Relaxed structures: amorphous As5Se51S44

A learned potential made each cell by melting and quenching, and DFT then relaxed it at 0 K.

A cell of the glass, with its volume free (As4S43Se50), relaxed in r2SCAN+rVV10:
97
Lattice="14.1084 0 0 0 14.1084 0 0 0 14.1084" pbc="T T T"
Se 5.304 3.368 0.176
S 7.617 7.466 0.161
As 13.229 12.946 0.351
S 8.608 4.271 0.526
Se 10.848 12.594 0.474
Se 9.095 2.075 0.741
Se 5.783 12.665 0.905
S 4.16 8.471 1.148
Se 0.43 10.978 1.144
S 7.898 9.181 1.286
S 6.808 4.367 1.443
Se 13.222 9.121 1.441
Se 10.109 9.271 1.445
Se 12.256 3.78 1.703
Se 2.779 5.058 1.947
Se 1.123 6.817 1.948
S 1.94 1.746 2.038
Se 1.441 13.706 2.531
Se 12.02 5.847 2.759
S 8.446 12.824 2.953
As 5.103 9.187 3.122
Se 12.627 1.997 3.173
As 10.486 0.638 3.296
Se 9.704 6.302 3.286
Se 3.473 12.874 3.304
Se 6.193 1.237 3.5
S 6.519 7.41 3.79
S 13.118 9.057 3.802
Se 8.012 2.898 3.985
S 2.902 4.587 4.108
Se 3.059 8.53 4.146
S 11.14 11.595 4.226
S 7.121 13.532 4.277
S 13.162 10.915 4.422
S 4.887 4.561 4.545
S 11.542 13.464 4.89
S 9.394 1.62 5.031
Se 10.174 7.493 5.233
S 5.619 6.367 5.272
S 3.283 13.255 5.501
S 1.331 1.79 5.569
S 3.341 1.129 5.778
Se 12.952 4.312 5.996
Se 9.002 10.507 6.192
Se 13.758 6.501 6.333
Se 5.4 10.663 6.378
S 0.165 0.438 6.494
As 3.717 8.914 6.467
Se 1.716 10.179 6.554
S 9.618 4.466 6.783
S 9.1 6.416 6.891
S 9.058 12.459 7.222
Se 7.199 9.538 7.46
S 11.472 4.037 7.597
Se 2.898 6.057 7.821
Se 3.356 3.743 7.868
Se 6.576 1.813 7.982
S 0.765 6.401 8.225
S 8.667 1.417 8.403
Se 10.841 12.52 8.494
Se 0.839 0.458 8.628
Se 5.351 13.866 8.614
S 5.739 7.389 8.681
Se 1.66 10.871 8.877
S 11.785 7.926 9.145
Se 0.423 2.66 9.235
Se 3.563 9.923 9.797
S 10.52 6.515 9.905
S 7.017 6.867 10.036
Se 3.462 3.071 10.09
Se 9.283 2.464 10.226
Se 6.661 12.961 10.213
Se 10.207 11.135 10.316
Se 11.997 9.643 10.52
Se 5.665 3.746 10.722
S 3.046 8.007 10.814
S 7.472 8.633 11.129
Se 13.082 2.484 11.153
S 2.441 14.052 11.316
S 13.262 4.662 11.47
S 9.878 0.779 11.662
Se 11.336 5.685 11.79
Se 1.523 12.139 11.939
Se 6.364 0.392 12.08
Se 13.327 12.559 12.085
S 8.673 7.811 12.55
Se 5.028 4.996 12.594
Se 0.133 7.814 12.623
S 2.195 8.598 12.581
Se 3.229 0.998 13.067
S 10.595 1.839 13.217
S 7.359 13.234 13.552
S 5.098 9.562 13.802
S 10.426 10.588 13.798
S 4.347 11.474 13.843
Se 0.321 5.902 13.997
Se 1.279 1.984 14.09

A cell of the glass, with its volume free (As6S44Se51), relaxed in r2SCAN+rVV10:
101
Lattice="14.3488 0 0 0 14.3488 0 0 0 14.3488" pbc="T T T"
S 10.071 8.652 0.103
S 0.862 9.09 0.062
Se 4.843 11.716 0.118
S 5.385 7.808 0.242
S 3.171 13.139 0.241
Se 4.409 2.212 0.319
S 6.653 12.969 0.329
Se 2.833 3.988 0.522
Se 10.048 3.784 1.053
Se 0.574 1.251 1.23
Se 12.077 4.86 1.166
Se 12.724 11.474 1.299
Se 0.842 6.063 1.439
As 1.57 8.279 2.079
As 10.641 12.476 2.069
Se 4.819 7.015 2.272
Se 5.891 4.955 2.436
Se 12.317 8.381 2.448
Se 7.26 12.713 2.452
Se 7.632 1.88 2.828
As 2.377 4.803 2.794
Se 11.649 6.242 3.081
S 0.655 14.279 3.061
Se 8.334 7.584 3.329
S 10.999 1.596 3.41
S 6.437 0.147 3.46
S 14.25 8.811 3.486
S 10.161 10.784 3.527
Se 2.751 13.891 3.508
S 0.763 3.431 3.614
Se 11.545 13.854 3.887
S 3.551 1.608 3.984
Se 7.639 5.509 4.021
S 9.252 2.031 4.359
Se 6.742 9.014 4.381
Se 2.802 10.9 4.909
S 2.867 7.228 5.032
S 4.893 11.705 5.146
Se 8.937 11.882 5.054
Se 2.044 2.59 5.228
S 13.909 5.629 5.783
Se 4.402 6.018 5.971
S 12.586 11.449 5.998
S 11.274 7.889 6.091
Se 8.078 9.937 6.061
S 6.153 3.146 6.263
Se 2.601 9.063 6.307
S 14.167 12.595 6.507
Se 13.32 7.497 6.821
As 13.322 0.368 6.947
Se 4.797 1.381 6.931
S 5.26 11.765 7.148
S 14.097 4.219 7.224
Se 9.831 6.768 7.287
Se 12.09 3.285 7.54
S 11.189 14.114 7.472
S 3.091 5.116 7.615
S 7.503 3.255 7.742
As 11.102 11.884 7.704
Se 3.64 12.978 8.063
S 2.175 6.731 8.373
S 2.183 11.402 8.63
Se 13.702 9.833 8.894
S 5.651 1.236 8.989
Se 6.546 6.552 8.96
Se 0.15 0.164 9.092
Se 9.741 8.212 9.162
S 5.265 8.337 9.206
Se 1.747 1.903 9.292
S 6.179 3.15 9.385
Se 12.569 11.78 9.66
Se 11.798 3.496 9.858
Se 3.407 7.545 10.068
Se 8.924 0.647 10.25
Se 9.689 4.449 10.163
Se 6.508 12.434 10.513
S 12.851 6.666 10.561
Se 14.159 8.546 10.743
Se 2.529 10.834 10.727
S 7.974 10.812 10.732
S 7.323 6.151 10.967
As 9.603 6.729 11.039
Se 10.906 14.277 11.183
S 1.511 2.644 11.38
Se 1.535 4.824 11.495
S 7.354 14.164 11.579
S 1.361 12.372 11.814
Se 13.798 5.677 12.257
Se 7.296 9.51 12.367
Se 2.783 13.884 12.546
S 11.317 1.527 12.734
S 5.536 3.15 12.974
Se 7.688 3.029 13.101
S 11.636 9.246 13.206
S 3.765 7.66 13.382
S 2.716 9.457 13.637
S 11.979 11.213 13.561
S 13.991 0.095 13.974
Se 8.584 5.057 13.982
S 11.952 0.425 14.288
Se 8.496 10.166 14.295

A cell of the glass, with its volume free (As4S44Se51), relaxed in r2SCAN+rVV10:
99
Lattice="14.2392 0 0 0 14.2392 0 0 0 14.2392" pbc="T T T"
S 7.191 3.358 0.129
Se 4.234 7.577 0.365
S 7.507 5.334 0.606
Se 2.756 13.205 0.629
S 2.847 3.833 0.651
Se 7.407 11.247 0.829
Se 11.679 14.064 0.766
Se 10.976 9.595 0.926
As 1.972 10.071 1.146
S 13.589 3.768 1.492
Se 11.713 5.018 1.537
Se 1.249 6.87 1.836
Se 5.274 10.761 1.781
S 4.484 3.923 1.872
S 1.351 12.102 1.947
S 5.231 8.584 2.079
Se 5.138 1.854 2.204
S 0.387 8.854 2.238
S 8.37 0.078 2.253
Se 10.221 13.132 2.363
Se 8.268 5.508 2.687
S 8.97 2.016 2.763
S 10.345 9.107 2.995
S 13.633 2.557 3.091
S 12.172 6.29 3.233
S 8.359 9.147 3.382
Se 3.31 1.088 3.606
S 6.595 6.173 3.987
Se 2.145 6.431 4.049
S 2.085 4.25 4.148
S 7.796 10.92 4.342
S 10.064 1.92 4.426
S 0.215 3.62 4.713
Se 12.945 11.186 4.659
S 4.154 13.679 4.679
Se 10.867 5.442 4.881
S 0.48 13.87 4.933
Se 5.91 4.589 5.352
Se 3.241 9.768 5.6
S 0.58 11.98 5.631
As 11.479 12.858 5.573
S 13.023 0.324 5.849
S 9.096 10.989 5.913
Se 8.474 1.736 6.048
Se 10.591 7.427 6.06
S 4.832 8.392 6.273
S 4.825 0.25 6.522
Se 6.652 13.413 6.925
Se 7.636 4.598 6.987
Se 3.707 6.678 7.019
Se 12.476 3.822 7.096
S 12.503 7.74 7.115
Se 3.139 3.19 7.349
Se 8.487 9.386 7.322
S 2.578 9.93 7.75
Se 9.86 1.403 7.909
Se 5.609 11.451 7.95
Se 11.29 12.232 7.892
Se 1.872 7.928 8.12
S 1.469 4.342 8.21
S 7.381 6.46 8.212
Se 14.138 2.832 8.532
Se 10.601 3.612 8.45
As 13.484 11.469 8.529
S 0.368 13.432 8.793
Se 7.446 10.627 9.045
Se 12.341 6.883 9.15
Se 4.441 2.916 9.29
S 4.313 13.823 10.013
Se 6.859 5.92 10.272
S 11.805 8.64 10.344
S 3.425 1.362 10.489
S 9.697 8.423 10.555
Se 11.57 0.827 10.675
S 12.847 11.552 10.734
Se 6.411 14.155 10.682
As 13.649 13.646 10.83
Se 8.957 5.269 11.126
S 0.961 6.192 11.225
Se 8.697 2.932 11.397
Se 5.028 8.792 11.373
Se 10.111 13.554 11.736
Se 0.224 2.567 11.885
S 1.906 10.595 11.897
Se 12.65 3.973 12.087
Se 3.005 6.086 12.081
S 9.211 9.143 12.349
Se 4.082 10.727 12.308
Se 3.506 3.898 12.759
Se 13.696 6.017 12.817
Se 7.101 11.757 12.844
S 6.425 13.928 12.842
Se 1.343 13.581 13.016
S 5.886 7.688 13.113
S 11.452 12.724 13.266
S 0.866 9.642 13.4
S 8.95 2.695 13.568
Se 0.167 1.231 13.879
Se 10.095 7.786 13.937

A cell of the glass, with its volume free (As6S44Se51), relaxed in r2SCAN+rVV10:
101
Lattice="14.3409 0 0 0 14.3409 0 0 0 14.3409" pbc="T T T"
Se 13.375 7.912 0.026
Se 3.456 10.891 0.343
S 12.443 12.466 0.266
Se 4.031 5.3 0.383
Se 0.285 12.106 0.377
Se 1.665 1.377 0.451
As 3.432 8.45 0.468
Se 8.847 10.643 0.988
S 6.106 13.767 0.996
Se 8.831 8.345 1.176
S 12.835 4.557 1.269
S 5.315 1.263 1.442
Se 0.33 8.266 2.012
Se 8.973 0.6 2.059
Se 3.24 0.936 2.155
S 0.273 4.08 2.166
S 11.014 1.129 2.606
S 4.326 4.826 2.559
Se 7.038 7.657 2.664
S 9.847 11.406 2.825
Se 7.871 4.163 2.949
S 13.57 9.955 2.858
Se 6.353 12.7 2.935
Se 14.332 2.178 3.259
S 2.958 5.91 3.626
As 8.608 13.134 3.67
Se 3.689 9.373 3.837
S 8.147 6.242 3.867
Se 10.895 2.919 4.01
Se 10.954 7.986 4.057
S 13.142 12.942 4.078
S 12.639 9.343 4.566
S 0.644 12.295 4.668
S 7.503 3.047 4.794
Se 11.988 6.026 4.825
Se 3.976 7.254 5.021
Se 12.962 2.612 5.129
S 4.861 1.147 5.21
Se 1.923 14.011 5.211
S 5.482 3.073 5.337
S 4.311 10.843 5.28
Se 6.562 10.763 5.339
S 11.825 12.398 5.589
Se 10.738 14.22 6.075
S 2.328 4.058 6.342
S 0.738 5.431 6.451
S 11.966 6.639 6.977
Se 7.507 13.957 7.034
Se 9.255 4.636 7.104
Se 5.252 0.147 7.19
S 1.915 14.131 7.418
Se 9.074 10.135 7.494
S 7.698 6.157 7.699
Se 11.786 1.121 7.802
As 6.754 10.748 7.756
Se 8.37 1.704 7.925
Se 5.799 8.546 7.942
S 1.191 6.63 8.002
Se 0.793 1.537 8.101
S 2.358 3.123 8.133
S 11.165 5.104 8.077
Se 13.081 9.994 8.085
Se 5.869 5.028 8.228
S 2.395 11.382 8.943
S 2.536 9.338 9.003
S 13.336 11.971 8.995
S 9.81 11.498 9.125
S 10.027 1.13 9.197
S 14.327 5.88 9.584
S 12.058 8.709 9.569
Se 4.496 8.8 9.869
Se 0.752 11.882 10.347
Se 5.424 5.505 10.492
S 8.506 11.311 10.648
Se 13.692 7.691 10.652
S 7.016 0.032 10.766
Se 9.27 6.428 10.814
Se 3.517 0.696 10.91
Se 0.553 2.539 11.479
S 7.782 7.944 11.498
Se 2.375 4.123 11.573
S 5.264 11.823 11.636
Se 6.03 3.588 11.697
S 11.377 13.75 11.822
Se 12.96 3.717 11.955
Se 8.364 1.227 12.066
Se 8.988 9.683 12.097
As 5.303 14.024 12.189
Se 3.326 11.107 12.341
As 3.941 2.543 12.484
Se 10.75 6.389 12.632
Se 2.277 7.942 12.727
S 11.817 11.98 12.699
S 9.718 14.204 13.082
Se 1.4 13.771 13.493
Se 0.671 6.451 13.597
Se 5.897 6.316 13.731
S 10.22 3.232 13.977
S 5.554 8.513 14.082
As 12.474 2.817 14.184
S 9.895 5.211 14.317

A cell of the glass, with its volume free (As4S44Se51), relaxed in r2SCAN+rVV10:
99
Lattice="14.2271 0 0 0 14.2271 0 0 0 14.2271" pbc="T T T"
S 8.939 7.008 0.391
Se 0.23 8.404 0.612
S 6.76 1.464 0.758
Se 5.359 4.286 0.914
S 7.136 7.663 0.893
Se 3.599 12.422 0.906
Se 8.948 1.41 1.088
Se 2.631 1.614 1.115
Se 8.934 4.763 1.091
S 0.098 11.392 1.108
Se 3.882 5.932 1.285
S 12.171 1.809 1.371
Se 13.652 13.42 1.706
S 9.327 13.525 1.683
Se 13.191 5.318 1.771
Se 10.175 10.107 2.085
S 3.186 9.132 2.206
S 1.462 8.073 2.42
Se 7.158 4.707 2.513
Se 13.319 2.988 2.632
S 2.394 4.703 2.79
S 3.244 2.981 2.991
Se 8.032 10.349 3.022
As 2.737 11.244 3.018
Se 7.225 8.145 3.074
Se 5.833 13.169 3.137
S 0.847 14.064 3.266
S 9.109 13.462 3.698
Se 11.738 10.232 3.824
Se 4.89 11.353 4.203
Se 12.492 8.061 4.349
Se 11.3 13.706 4.368
S 10.684 4.476 4.558
Se 5.408 0.715 4.73
S 5.326 4.456 5.235
S 3.36 0.333 5.338
Se 0.059 13.714 5.328
Se 1.874 10.304 5.453
S 9.889 6.1 5.562
Se 14.108 11.358 5.646
Se 7.278 3.358 5.741
S 11.008 2.908 5.792
S 13.134 2.819 6.03
S 11.447 7.292 6.139
S 11.019 12.876 6.394
Se 1.369 6.474 6.47
S 3.333 7.443 6.511
Se 7.44 8.562 6.595
Se 8.904 10.412 6.622
Se 3.876 3.945 6.783
S 8.184 14.109 7.08
Se 3.686 13.273 7.17
S 10.218 0.128 7.534
As 4.756 6.053 7.675
S 13.498 1.84 7.756
Se 7.353 3.554 8.033
S 4.65 10.036 8.162
S 13.419 8.552 8.252
S 0.429 6.944 8.413
S 6.222 8.71 8.418
S 10.126 10.007 8.407
S 2.98 0.301 8.8
Se 5.907 1.875 8.8
Se 0.285 10.374 8.863
Se 7.228 14.121 9.044
S 1.244 13.348 9.316
Se 13.766 3.305 9.43
S 10.568 4.356 9.36
S 1.693 3.838 9.498
S 5.018 11.471 9.549
Se 3.852 6.44 9.907
S 9.681 2.675 9.999
Se 9.142 11.093 10.09
Se 8.414 7.12 10.53
As 10.993 12.614 10.546
S 2.737 2.748 10.886
Se 5.465 5.019 10.889
Se 10.394 5.951 10.932
S 0.437 14.031 11.013
Se 0.51 9.971 11.183
S 11.111 1.844 11.345
Se 3.983 10.781 11.415
S 6.92 6.272 11.94
S 14.225 6.687 11.923
Se 9.98 0.101 11.979
Se 12.558 9.655 11.986
Se 5.567 13.792 12.181
Se 13.434 4.668 12.406
S 7.323 12.364 12.395
Se 5.588 9.462 12.457
Se 2.867 3.973 12.747
Se 11.782 11.755 12.658
Se 6.497 1.611 12.793
Se 1.764 13.717 12.807
S 1.39 7.172 13.287
S 6.72 10.984 13.704
As 1.85 11.504 13.798
S 1.453 2.994 14.179
Se 11.878 5.084 14.156

A cell of the glass, with its volume free (As6S44Se51), relaxed in r2SCAN+rVV10:
101
Lattice="14.3681 0 0 0 14.3681 0 0 0 14.3681" pbc="T T T"
S 4.848 6.286 0.089
S 10.279 5.554 0.873
Se 7.94 11.092 0.871
S 14.232 12.803 0.935
S 11.309 8.842 1.131
S 9.36 3.777 1.268
Se 6.084 0.493 1.363
Se 10.836 0.682 1.51
Se 6.639 9.331 1.676
S 13.847 2.737 2.007
Se 13.645 4.931 2.002
As 8.36 7.644 1.98
S 1.066 7.995 2.122
Se 3.54 3.34 2.245
Se 2.081 9.92 2.433
S 6.906 5.98 2.483
S 5.219 13.152 2.473
Se 0.416 14.003 2.708
Se 12.527 9.697 2.772
Se 9.376 11.526 2.751
Se 12.021 2.005 3.041
S 13.85 8.068 3.436
Se 5.629 2.875 3.46
S 2.105 12.862 3.626
S 3.832 13.909 3.81
S 2.295 3.944 3.872
Se 3.848 9.483 3.946
Se 7.841 11.586 4.474
Se 10.9 5.305 4.648
S 7.67 0.534 4.745
As 7.242 5.854 4.683
Se 7.429 9.269 4.908
Se 8.921 4.083 4.987
Se 1.74 2.101 5.121
S 5.577 4.333 5.079
Se 2.709 6.582 5.512
Se 9.805 0.536 5.685
Se 12.302 11.637 5.699
S 14.274 3.008 5.925
S 0.538 6.203 5.97
Se 2.944 8.891 6.024
Se 10.901 7.144 6.068
Se 6.194 0.425 6.325
Se 5.49 12.575 6.585
S 12.735 13.624 6.605
Se 8.242 8.952 7.088
S 0.447 4.553 7.178
Se 1.985 13.673 7.204
S 11.95 10.389 7.509
Se 7.931 5.229 7.725
Se 9.397 0.157 7.903
S 11.831 6.555 8.049
Se 14.225 13.323 8.161
Se 2.601 1.302 8.263
Se 7.242 3.103 8.426
S 4.179 5.012 8.389
Se 6.454 9.817 8.385
S 6.717 11.963 8.386
S 10.344 11.14 8.5
Se 0.142 7.91 8.816
S 5.133 6.767 8.88
Se 9.38 2.244 8.995
S 2.332 10.386 9.289
S 7.087 6.379 9.44
Se 2.354 8.176 9.482
S 10.692 7.028 9.639
Se 12.657 2.551 9.873
S 3.672 3.803 9.95
Se 11.242 12.471 10.09
S 4.324 13.479 10.111
S 2.799 0.425 10.332
Se 1.604 4.239 10.643
Se 13.552 9.1 10.617
Se 10.036 5.115 10.707
As 0.761 10.977 10.792
S 6.038 0.026 10.858
S 11.895 4.226 11.308
Se 14.06 1.794 11.504
Se 9.572 0.329 11.691
Se 5.74 10.349 11.759
Se 6.39 4.78 11.983
As 10.399 11.2 11.983
As 4.963 6.719 12.228
Se 6.825 8.337 12.196
S 12.903 0.117 12.569
S 1.497 10.028 12.721
S 6.142 13.691 12.734
S 2.089 4.468 12.815
S 8.707 1.746 13.131
S 12.342 10.936 13.171
S 9.774 13.001 13.213
S 2.861 11.487 13.313
Se 0.473 13.679 13.384
Se 1.109 6.302 13.464
S 4.58 10.555 13.728
S 12.389 8.975 13.76
S 4.98 0.689 13.86
Se 13.324 5.621 14.143
Se 8.838 6.845 14.108
As 10.563 2.471 14.237
Se 5.651 4.208 14.211
